Relaxed structures from a DFT study of interstitial Ru at the Lomer edge dislocation in Si (Fd-3m)

They can include metastable forms and reference structures, such as a clean host or a free molecule. Learned potentials proposed many of the starting structures, and made any amorphous part.

The defect in the dipole's cell (RuSi560), relaxed in r2SCAN:
561
Lattice="19.118 -19.3038 -1.9265 19.1181 19.3038 1.9234 0 0 15.3992" pbc="T T T"
Si 19.264 -17.196 0.036
Si 17.399 -15.856 0.001
Si 21.259 -15.829 0.012
Si 15.895 -11.695 -0.004
Si 19.628 -11.746 -0.002
Si 23.473 -11.726 -0.001
Si 12.136 -11.578 -0.005
Si 25.448 -10.363 -0.002
Si 14.052 -10.305 -0.003
Si 17.781 -10.328 -0.002
Si 21.548 -10.348 -0.002
Si 8.278 -6.478 -0.001
Si 12.115 -6.478 -0.002
Si 15.82 -6.316 -0.002
Si 19.516 -6.2 -0.002
Si 23.372 -6.172 -0.003
Si 27.311 -6.04 -0.003
Si 31.215 -6 -0.003
Si 10.196 -5.24 -0.001
Si 6.496 -5.025 -0.001
Si 13.895 -5.026 -0.002
Si 17.567 -4.818 -0.002
Si 21.374 -4.808 -0.002
Si 25.252 -4.74 -0.003
Si 33.307 -4.709 -0.001
Si 29.237 -4.557 -0.002
Ru 34.095 -1.81 0.001
Si 9.011 -1.246 -0.001
Si 11.39 -1.246 -0.001
Si 5.436 -0.763 0
Si 14.973 -0.762 -0.002
Si 31.849 -0.765 -0.001
Si 1.587 -0.706 0
Si 18.839 -0.706 -0.001
Si 22.706 -0.666 -0.002
Si 36.218 -0.562 -0.003
Si 26.642 -0.55 -0.002
Si 18.872 -18.57 1.933
Si 17.587 -14.497 1.924
Si 21.419 -14.474 1.936
Si 19.535 -13.111 1.924
Si 23.411 -13.12 1.929
Si 15.828 -13.009 1.92
Si 10.2 -9.025 1.922
Si 14.049 -9.02 1.922
Si 17.778 -8.992 1.923
Si 21.542 -8.959 1.924
Si 25.439 -8.932 1.924
Si 29.305 -8.91 1.922
Si 8.268 -7.755 1.923
Si 12.127 -7.754 1.923
Si 15.89 -7.629 1.923
Si 19.618 -7.566 1.923
Si 23.456 -7.571 1.924
Si 27.358 -7.48 1.925
Si 10.198 -3.995 1.924
Si 6.593 -3.725 1.925
Si 13.804 -3.725 1.924
Si 17.377 -3.461 1.923
Si 21.188 -3.438 1.923
Si 25.105 -3.348 1.925
Si 33.292 -3.286 1.894
Si 8.512 -2.478 1.924
Si 11.885 -2.48 1.925
Si 5.003 -2.094 1.925
Si 15.395 -2.097 1.924
Si 19.181 -2.051 1.924
Si 23.021 -2.021 1.925
Si 26.981 -1.903 1.929
Si 35.678 -1.889 1.865
Si 7.953 1.901 1.925
Si 12.451 1.9 1.924
Si 3.961 2.031 1.928
Si 16.448 2.028 1.924
Si 34.573 2.014 1.895
Si 20.304 2.06 1.923
Si 24.101 2.1 1.923
Si 31.021 2.436 1.915
Si 27.637 2.456 1.908
Si 10.201 3.12 1.925
Si 6.061 3.352 1.925
Si 14.343 3.351 1.924
Si 18.288 3.445 1.924
Si 22.116 3.465 1.924
Si 25.714 3.708 1.918
Si 32.959 3.656 1.905
Si 29.335 3.962 1.915
Si 8.26 7.494 1.924
Si 12.131 7.498 1.924
Si 16.034 7.585 1.924
Si 19.876 7.573 1.924
Si 23.614 7.622 1.923
Si 27.385 7.737 1.921
Si 10.194 8.943 1.924
Si 14.055 8.954 1.924
Si 17.953 8.971 1.924
Si 21.725 8.988 1.923
Si 25.461 9.005 1.922
Si 29.32 8.996 1.92
Si 23.683 12.997 1.923
Si 19.975 13.125 1.924
Si 16.098 13.178 1.925
Si 18.111 14.521 1.924
Si 21.933 14.498 1.924
Si 29.167 -3.139 1.958
Si 31.345 -1.957 1.969
Si 17.386 -15.856 3.845
Si 15.894 -11.694 3.846
Si 19.627 -11.745 3.849
Si 12.136 -11.584 3.84
Si 14.049 -10.307 3.846
Si 17.78 -10.328 3.847
Si 21.547 -10.349 3.849
Si 8.28 -6.481 3.85
Si 12.115 -6.48 3.849
Si 15.821 -6.317 3.849
Si 19.519 -6.199 3.849
Si 31.271 -6.003 3.841
Si 10.197 -5.242 3.849
Si 6.498 -5.028 3.85
Si 13.896 -5.028 3.849
Si 17.569 -4.818 3.848
Si 21.379 -4.808 3.849
Si 33.348 -4.691 3.826
Si 9.008 -1.245 3.849
Si 11.389 -1.245 3.85
Si 14.973 -0.763 3.849
Si 18.839 -0.707 3.849
Si 22.706 -0.664 3.85
Si 31.926 -0.569 3.837
Si 35.935 -0.638 3.844
Si 7.557 0.549 3.85
Si 12.841 0.549 3.849
Si 16.779 0.673 3.849
Si 20.647 0.716 3.849
Si 34.079 0.738 3.837
Si 28.115 1.235 3.845
Si 10.2 4.582 3.85
Si 14.218 4.751 3.849
Si 18.109 4.817 3.848
Si 21.925 4.822 3.848
Si 25.613 5.014 3.843
Si 33.036 4.981 3.828
Si 29.32 5.216 3.838
Si 8.239 6.047 3.85
Si 12.158 6.049 3.849
Si 16.108 6.181 3.849
Si 19.974 6.204 3.848
Si 23.685 6.307 3.846
Si 31.248 6.439 3.835
Si 27.4 6.458 3.843
Si 21.723 10.326 3.847
Si 25.459 10.291 3.847
Si 14.051 10.396 3.845
Si 17.95 10.367 3.846
Si 23.616 11.682 3.847
Si 12.121 11.85 3.848
Si 16.032 11.761 3.843
Si 19.88 11.754 3.847
Si 18.31 15.887 3.843
Si 22.134 15.854 3.848
Si 19.218 -17.236 3.855
Si 21.231 -15.856 3.851
Si 23.474 -11.724 3.852
Si 25.449 -10.362 3.851
Si 23.378 -6.17 3.85
Si 27.321 -6.049 3.861
Si 25.264 -4.742 3.851
Si 29.265 -4.592 3.862
Si 5.424 -0.761 3.851
Si 1.554 -0.7 3.853
Si 26.64 -0.543 3.852
Si 3.618 0.675 3.85
Si 24.515 0.769 3.851
Si 30.497 1.237 3.855
Si 6.181 4.75 3.851
Si 20.322 17.264 3.852
Si 18.859 -18.585 5.773
Si 17.576 -14.5 5.772
Si 21.406 -14.487 5.772
Si 19.528 -13.116 5.772
Si 23.403 -13.129 5.771
Si 15.826 -13.003 5.773
Si 10.203 -9.033 5.773
Si 14.048 -9.023 5.773
Si 17.777 -8.993 5.773
Si 21.543 -8.958 5.773
Si 25.441 -8.934 5.777
Si 29.313 -8.911 5.771
Si 8.272 -7.761 5.774
Si 12.127 -7.757 5.773
Si 15.889 -7.632 5.773
Si 19.618 -7.567 5.773
Si 23.459 -7.571 5.774
Si 27.36 -7.487 5.78
Si 10.197 -3.995 5.774
Si 6.589 -3.725 5.774
Si 13.805 -3.725 5.774
Si 17.383 -3.461 5.773
Si 21.204 -3.436 5.773
Si 25.146 -3.341 5.773
Si 33.469 -3.32 5.771
Si 29.294 -3.113 5.773
Si 8.509 -2.479 5.774
Si 11.885 -2.479 5.774
Si 4.995 -2.097 5.774
Si 15.398 -2.097 5.773
Si 19.189 -2.051 5.773
Si 23.042 -2.018 5.774
Si 35.581 -2.002 5.763
Si 27.041 -1.895 5.774
Si 31.555 -1.897 5.773
Si 7.949 1.9 5.774
Si 12.45 1.901 5.774
Si 3.95 2.027 5.775
Si 16.446 2.028 5.774
Si 20.3 2.061 5.774
Si 24.094 2.103 5.775
Si 34.516 2.076 5.763
Si 27.62 2.471 5.77
Si 30.999 2.473 5.774
Si 10.199 3.119 5.774
Si 6.054 3.349 5.774
Si 14.342 3.351 5.774
Si 18.285 3.446 5.774
Si 22.11 3.467 5.775
Si 25.699 3.719 5.773
Si 32.927 3.707 5.77
Si 29.309 3.986 5.773
Si 8.261 7.495 5.774
Si 12.132 7.499 5.773
Si 16.034 7.586 5.772
Si 19.875 7.574 5.772
Si 23.614 7.622 5.77
Si 27.385 7.736 5.768
Si 10.195 8.942 5.774
Si 14.056 8.956 5.771
Si 17.952 8.973 5.771
Si 21.726 8.988 5.771
Si 25.461 9.004 5.77
Si 29.322 8.992 5.767
Si 23.685 12.994 5.773
Si 19.978 13.123 5.77
Si 16.109 13.164 5.766
Si 18.113 14.515 5.768
Si 21.935 14.494 5.772
Si 19.218 -17.237 7.69
Si 17.386 -15.856 7.699
Si 21.23 -15.856 7.693
Si 15.893 -11.694 7.7
Si 19.626 -11.747 7.696
Si 23.472 -11.727 7.693
Si 12.135 -11.584 7.707
Si 21.546 -10.35 7.696
Si 25.446 -10.368 7.695
Si 14.049 -10.307 7.7
Si 17.779 -10.328 7.698
Si 8.28 -6.482 7.698
Si 12.116 -6.479 7.698
Si 15.823 -6.317 7.698
Si 19.522 -6.198 7.697
Si 23.386 -6.168 7.697
Si 27.339 -6.034 7.697
Si 31.273 -6.018 7.697
Si 10.197 -5.242 7.698
Si 6.498 -5.029 7.698
Si 13.897 -5.028 7.698
Si 17.572 -4.818 7.697
Si 21.384 -4.808 7.697
Si 25.275 -4.74 7.697
Si 33.339 -4.722 7.698
Si 29.3 -4.569 7.697
Si 9.007 -1.245 7.698
Si 11.388 -1.244 7.699
Si 5.42 -0.763 7.699
Si 14.974 -0.763 7.698
Si 1.549 -0.705 7.699
Si 18.841 -0.707 7.698
Si 22.711 -0.664 7.698
Si 35.915 -0.662 7.696
Si 31.954 -0.551 7.697
Si 26.652 -0.544 7.698
Si 7.554 0.548 7.699
Si 12.841 0.549 7.699
Si 3.613 0.671 7.699
Si 16.779 0.673 7.698
Si 20.648 0.716 7.698
Si 24.519 0.769 7.698
Si 34.094 0.754 7.696
Si 28.116 1.24 7.697
Si 30.499 1.239 7.698
Si 10.199 4.582 7.698
Si 6.178 4.748 7.698
Si 14.218 4.751 7.699
Si 18.107 4.819 7.698
Si 21.921 4.825 7.698
Si 25.606 5.021 7.698
Si 33.021 5.008 7.696
Si 29.309 5.231 7.698
Si 8.238 6.045 7.699
Si 12.158 6.049 7.698
Si 16.107 6.183 7.698
Si 19.971 6.207 7.698
Si 23.679 6.312 7.698
Si 27.39 6.468 7.698
Si 31.236 6.457 7.696
Si 21.725 10.325 7.697
Si 25.461 10.287 7.698
Si 14.056 10.389 7.697
Si 17.952 10.365 7.696
Si 23.618 11.68 7.697
Si 12.132 11.844 7.694
Si 16.033 11.757 7.693
Si 19.881 11.752 7.696
Si 22.125 15.849 7.699
Si 18.296 15.877 7.698
Si 20.315 17.257 7.697
Si 18.871 -18.57 9.613
Si 17.586 -14.498 9.621
Si 21.418 -14.475 9.608
Si 19.535 -13.112 9.62
Si 23.41 -13.122 9.616
Si 15.828 -13.009 9.625
Si 10.2 -9.025 9.625
Si 14.049 -9.02 9.624
Si 17.778 -8.992 9.623
Si 21.543 -8.96 9.62
Si 25.44 -8.937 9.617
Si 29.312 -8.912 9.623
Si 8.268 -7.756 9.624
Si 12.127 -7.754 9.624
Si 15.89 -7.63 9.623
Si 19.619 -7.567 9.622
Si 23.458 -7.572 9.62
Si 27.359 -7.489 9.614
Si 10.197 -3.995 9.623
Si 6.589 -3.725 9.623
Si 13.805 -3.725 9.622
Si 17.383 -3.461 9.622
Si 21.204 -3.436 9.622
Si 25.146 -3.341 9.621
Si 33.469 -3.32 9.625
Si 29.294 -3.113 9.622
Si 8.509 -2.478 9.623
Si 11.885 -2.479 9.623
Si 4.995 -2.097 9.623
Si 15.398 -2.097 9.622
Si 19.189 -2.051 9.623
Si 23.042 -2.018 9.622
Si 35.581 -2.002 9.629
Si 27.041 -1.895 9.621
Si 31.555 -1.897 9.621
Si 7.949 1.901 9.622
Si 12.45 1.901 9.623
Si 3.95 2.027 9.622
Si 16.446 2.028 9.623
Si 20.3 2.061 9.623
Si 24.094 2.103 9.622
Si 34.516 2.077 9.628
Si 27.62 2.471 9.624
Si 30.999 2.473 9.621
Si 10.199 3.119 9.623
Si 6.054 3.349 9.622
Si 14.342 3.352 9.623
Si 18.285 3.447 9.623
Si 22.109 3.468 9.623
Si 25.699 3.719 9.623
Si 32.927 3.708 9.623
Si 29.309 3.986 9.623
Si 8.262 7.494 9.623
Si 12.133 7.497 9.624
Si 16.035 7.586 9.624
Si 19.874 7.575 9.624
Si 23.613 7.623 9.625
Si 27.384 7.736 9.628
Si 10.198 8.941 9.623
Si 14.057 8.953 9.624
Si 17.952 8.975 9.624
Si 21.724 8.99 9.625
Si 25.461 9.005 9.626
Si 29.321 8.993 9.627
Si 23.685 12.993 9.623
Si 19.979 13.117 9.624
Si 16.111 13.152 9.624
Si 18.116 14.507 9.624
Si 21.934 14.491 9.623
Si 19.264 -17.196 11.509
Si 17.398 -15.857 11.544
Si 21.259 -15.829 11.532
Si 15.895 -11.695 11.549
Si 19.628 -11.746 11.546
Si 23.473 -11.727 11.544
Si 25.447 -10.364 11.545
Si 14.052 -10.306 11.548
Si 17.78 -10.328 11.547
Si 21.547 -10.349 11.546
Si 8.278 -6.478 11.549
Si 12.115 -6.478 11.548
Si 15.822 -6.316 11.547
Si 19.52 -6.199 11.546
Si 23.379 -6.171 11.544
Si 27.321 -6.05 11.533
Si 10.196 -5.24 11.548
Si 6.496 -5.026 11.548
Si 13.897 -5.027 11.548
Si 17.57 -4.818 11.547
Si 21.38 -4.808 11.546
Si 25.264 -4.742 11.543
Si 29.266 -4.592 11.532
Si 9.008 -1.245 11.547
Si 11.389 -1.245 11.548
Si 5.424 -0.762 11.547
Si 14.973 -0.763 11.547
Si 1.553 -0.7 11.546
Si 18.839 -0.706 11.547
Si 22.706 -0.664 11.546
Si 35.933 -0.638 11.549
Si 26.64 -0.543 11.543
Si 7.557 0.549 11.547
Si 12.841 0.549 11.548
Si 3.617 0.675 11.547
Si 16.778 0.673 11.547
Si 20.647 0.716 11.547
Si 24.515 0.769 11.545
Si 28.115 1.235 11.55
Si 30.497 1.237 11.54
Si 10.2 4.582 11.548
Si 6.181 4.749 11.546
Si 14.219 4.751 11.549
Si 18.108 4.818 11.549
Si 21.924 4.823 11.549
Si 8.24 6.045 11.547
Si 12.159 6.049 11.549
Si 16.108 6.182 11.55
Si 19.973 6.206 11.549
Si 25.459 10.291 11.55
Si 23.616 11.682 11.549
Si 22.125 15.849 11.548
Si 20.314 17.257 11.548
Si 12.135 -11.578 11.551
Si 31.27 -6.004 11.554
Si 33.348 -4.692 11.569
Si 31.927 -0.568 11.557
Si 34.079 0.739 11.554
Si 25.612 5.014 11.553
Si 33.035 4.982 11.564
Si 29.319 5.216 11.558
Si 23.684 6.308 11.55
Si 31.248 6.439 11.558
Si 27.4 6.458 11.553
Si 21.723 10.327 11.55
Si 14.055 10.389 11.55
Si 17.951 10.365 11.552
Si 12.131 11.843 11.553
Si 16.033 11.757 11.554
Si 19.879 11.754 11.552
Si 18.296 15.877 11.55
Si 29.171 -3.139 13.437
Si 31.352 -1.956 13.426
Si 18.994 -18.461 13.472
Si 17.587 -14.502 13.472
Si 21.415 -14.479 13.472
Si 19.533 -13.113 13.472
Si 23.409 -13.123 13.471
Si 15.829 -13.012 13.472
Si 10.2 -9.024 13.473
Si 14.049 -9.019 13.472
Si 17.778 -8.992 13.472
Si 21.543 -8.959 13.471
Si 25.439 -8.933 13.47
Si 29.305 -8.911 13.472
Si 8.268 -7.755 13.474
Si 12.127 -7.753 13.473
Si 15.89 -7.629 13.472
Si 19.619 -7.566 13.471
Si 23.457 -7.571 13.47
Si 27.357 -7.481 13.469
Si 10.198 -3.994 13.473
Si 6.593 -3.724 13.473
Si 13.804 -3.725 13.472
Si 17.377 -3.461 13.472
Si 21.189 -3.438 13.471
Si 25.107 -3.348 13.469
Si 33.299 -3.286 13.501
Si 8.511 -2.477 13.472
Si 11.885 -2.479 13.473
Si 5.002 -2.093 13.474
Si 15.395 -2.096 13.472
Si 19.181 -2.051 13.472
Si 23.022 -2.021 13.471
Si 26.982 -1.903 13.465
Si 35.671 -1.891 13.527
Si 7.953 1.901 13.472
Si 12.451 1.9 13.473
Si 3.961 2.03 13.469
Si 16.448 2.028 13.473
Si 34.571 2.014 13.498
Si 20.304 2.06 13.473
Si 24.101 2.1 13.473
Si 31.021 2.437 13.48
Si 27.637 2.456 13.486
Si 10.202 3.12 13.473
Si 6.061 3.352 13.472
Si 14.344 3.351 13.474
Si 18.288 3.445 13.473
Si 22.115 3.465 13.473
Si 25.714 3.709 13.477
Si 32.959 3.656 13.487
Si 29.334 3.962 13.481
Si 8.26 7.493 13.473
Si 12.132 7.498 13.474
Si 16.034 7.586 13.476
Si 19.875 7.574 13.475
Si 23.614 7.623 13.474
Si 27.384 7.737 13.475
Si 10.194 8.941 13.473
Si 14.055 8.955 13.477
Si 17.952 8.973 13.477
Si 21.725 8.989 13.474
Si 25.461 9.005 13.474
Si 29.32 8.996 13.473
Si 23.684 12.996 13.474
Si 19.977 13.124 13.479
Si 16.109 13.164 13.482
Si 18.112 14.517 13.481
Si 21.934 14.496 13.475
Si 12.841 0.549 15.398
Si 7.563 0.551 15.399
Si 3.636 0.68 15.399
Si 16.779 0.673 15.398
Si 20.648 0.715 15.397
Si 34.109 0.653 15.396
Si 24.519 0.765 15.398
Si 28.154 1.201 15.397
Si 30.566 1.172 15.397
Si 10.2 4.582 15.398
Si 6.18 4.749 15.398
Si 14.218 4.75 15.399
Si 18.109 4.817 15.398
Si 21.925 4.821 15.398
Si 25.611 5.016 15.398
Si 33.033 4.983 15.396
Si 29.321 5.219 15.397
Si 8.239 6.046 15.398
Si 12.158 6.049 15.399
Si 16.108 6.18 15.399
Si 19.974 6.204 15.398
Si 23.684 6.308 15.398
Si 31.248 6.443 15.396
Si 27.4 6.458 15.397
Si 21.723 10.326 15.399
Si 25.459 10.291 15.398
Si 14.051 10.395 15.403
Si 17.95 10.367 15.402
Si 23.616 11.683 15.398
Si 12.121 11.849 15.399
Si 16.032 11.761 15.405
Si 19.88 11.754 15.401
Si 18.309 15.89 15.406
Si 22.134 15.854 15.399
Si 20.323 17.265 15.394
